Relaxed surfaces of LiBTe2 (I-42d)

Miller indices refer to the conventional cell with roughly a = 5.9 Å, c = 10.2 Å. A slab's termination, or an adsorbate's site, needn't be the most stable one. Unless it was free, the lattice is the bulk crystal's, which may come from another functional.

A (102) slab (12 B, 12 Li and 24 Te atoms), relaxed in r2SCAN:
48
Lattice="6.1956 0 0 0 15.8043 0 0 0 24.353" pbc="T T F"
Te 4.564 2.444 6.933
Te 5.192 5.948 7.142
Te 3.974 13.752 7.138
Li 5.717 15.757 7.611
Te 4.809 9.517 7.712
B 5.754 3.932 7.865
Li 5.962 12.101 7.885
B 6.077 7.741 8.085
Te 1.839 7.59 8.945
Li 3.274 5.15 9.012
Li 3.14 1.398 9.107
B 3.214 13.334 9.195
Te 2.001 11.356 9.33
Te 1.13 3.514 9.367
B 3.184 9.432 9.354
Te 1.557 14.976 9.442
Te 4.694 13.217 10.948
Li 0.069 6.935 11.142
Te 5.024 1.032 11.185
B 0.051 14.887 11.173
B 6.179 2.996 11.287
Te 4.345 8.957 11.272
Li 0.066 10.972 11.275
Te 4.632 4.699 11.392
Te 1.534 2.912 12.961
B 3.081 4.615 13.065
Li 3.164 12.443 13.078
Te 1.247 14.459 13.081
Li 3.167 0.676 13.211
Te 1.926 6.579 13.168
B 3.149 8.528 13.18
Te 1.596 10.198 13.405
Te 4.654 8.439 14.911
Te 4.228 4.097 14.986
Te 5.099 12.059 15.023
B 0.086 13.984 14.999
Li 0.042 6.213 15.246
B 0.116 10.081 15.158
Li 0.176 2.462 15.341
Te 4.936 0.021 15.408
B 2.979 15.675 16.268
B 2.656 3.679 16.488
Li 2.864 11.315 16.468
Te 1.711 13.898 16.641
Li 2.619 7.659 16.742
Te 2.094 1.664 17.211
Te 0.877 9.663 17.215
Te 1.466 5.168 17.42
